Relaxed crystal structures

Ca2CrMoO6 (P21/c), relaxed in r2SCAN:
{"group": "P2_1/n", "cell": {"a": 5.364, "b": 5.474, "c": 7.634, "beta": 90.1}, "sites": [["Ca", "4e", 0.99, 0.046, 0.2512], ["Cr", "2b", 0.5, 0, 0], ["Mo", "2c", 0, 0.5, 0], ["O", "4e", 0.0776, 0.4817, 0.2491], ["O", "4e", 0.7074, 0.2923, 0.0394], ["O", "4e", 0.2059, 0.2098, 0.9585]]}

La2NiMoO6 (P21/c), relaxed in r2SCAN:
{"group": "P2_1/n", "cell": {"a": 5.565, "b": 5.611, "c": 8.071, "beta": 90.35}, "sites": [["La", "4e", 0.9926, 0.0423, 0.2519], ["Ni", "2b", 0.5, 0, 0], ["Mo", "2c", 0, 0.5, 0], ["O", "4e", 0.0894, 0.4752, 0.2509], ["O", "4e", 0.717, 0.2916, 0.048], ["O", "4e", 0.2045, 0.216, 0.9511]]}

CrVMoO6 (P42nm), relaxed in r2SCAN:
{"group": "P4_2nm", "cell": {"a": 4.547, "c": 8.938}, "sites": [["Mo", "2a", 0, 0, 0], ["Cr", "2a", 0, 0, 0.3354], ["V", "2a", 0, 0, 0.6693], ["O", "4c", 0.3024, 0.3024, 0.0032], ["O", "4c", 0.3024, 0.3024, 0.3365], ["O", "4c", 0.2995, 0.2995, 0.6653]]}

MnCrMoO6 (P42nm), relaxed in r2SCAN:
{"group": "P4_2nm", "cell": {"a": 4.536, "c": 8.821}, "sites": [["Mo", "2a", 0, 0, 0], ["Cr", "2a", 0, 0, 0.3286], ["Mn", "2a", 0, 0, 0.6638], ["O", "4c", 0.3036, 0.3036, 0.0023], ["O", "4c", 0.3066, 0.3066, 0.33], ["O", "4c", 0.2981, 0.2981, 0.6654]]}

CrMoO4 (C2/m), relaxed in r2SCAN:
{"group": "C2/m", "cell": {"a": 9.253, "b": 5.776, "c": 4.643, "beta": 91.73}, "sites": [["Mo", "4g", 0, 0.2277, 0], ["Cr", "4i", 0.2594, 0, 0.4902], ["O", "8j", 0.1463, 0.2451, 0.2977], ["O", "4i", 0.1132, 0, 0.7848], ["O", "4i", 0.4049, 0, 0.1926]]}

CrVMoO6 (C2/m), relaxed in r2SCAN:
{"group": "C2/m", "cell": {"a": 8.756, "b": 6.405, "c": 7.234, "beta": 114.5}, "sites": [["Cr", "2a", 0, 0, 0], ["Cr", "2c", 0, 0, 0.5], ["V", "4i", 0.3262, 0, 0.3622], ["Mo", "4i", 0.3448, 0, 0.8585], ["O", "4i", 0.109, 0, 0.8056], ["O", "4i", 0.2305, 0, 0.5338], ["O", "4i", 0.422, 0, 0.1455], ["O", "4h", 0, 0.3078, 0.5], ["O", "8j", 0.337, 0.2951, 0.8254]]}

MnCrMoO6 (C2/m), relaxed in r2SCAN:
{"group": "C2/m", "cell": {"a": 8.689, "b": 6.4, "c": 7.115, "beta": 114.51}, "sites": [["Cr", "2a", 0, 0, 0], ["Cr", "2c", 0, 0, 0.5], ["Mn", "4i", 0.3328, 0, 0.3475], ["Mo", "4i", 0.341, 0, 0.8431], ["O", "4i", 0.1079, 0, 0.8034], ["O", "4i", 0.2344, 0, 0.5388], ["O", "4i", 0.4228, 0, 0.1446], ["O", "4h", 0, 0.3101, 0.5], ["O", "8j", 0.3349, 0.3004, 0.8254]]}

Zn2VMoO6 (R3), relaxed in r2SCAN:
{"group": "R3", "cell": {"a": 5.148, "c": 13.627}, "sites": [["V", "3a", 0, 0, 0], ["Mo", "3a", 0, 0, 0.505], ["Zn", "3a", 0, 0, 0.2854], ["Zn", "3a", 0, 0, 0.7589], ["O", "9b", 0.0438, 0.3438, 0.0806], ["O", "9b", 0.666, 0.962, 0.5829]]}

Mg2VMoO6 (P21/c), relaxed in r2SCAN:
{"group": "P2_1/n", "cell": {"a": 5.107, "b": 5.268, "c": 7.483, "beta": 90.08}, "sites": [["Mg", "4e", 0.9954, 0.0531, 0.2511], ["V", "2b", 0.5, 0, 0], ["Mo", "2c", 0, 0.5, 0], ["O", "4e", 0.126, 0.435, 0.2509], ["O", "4e", 0.6761, 0.3113, 0.0671], ["O", "4e", 0.1725, 0.1914, 0.9352]]}

Mg2VMoO6 (R3), relaxed in r2SCAN:
{"group": "R3", "cell": {"a": 5.094, "c": 13.763}, "sites": [["V", "3a", 0, 0, 0], ["Mo", "3a", 0, 0, 0.4989], ["Mg", "3a", 0, 0, 0.2935], ["Mg", "3a", 0, 0, 0.7921], ["O", "9b", 0.043, 0.3498, 0.0713], ["O", "9b", 0.6536, 0.9585, 0.5706]]}
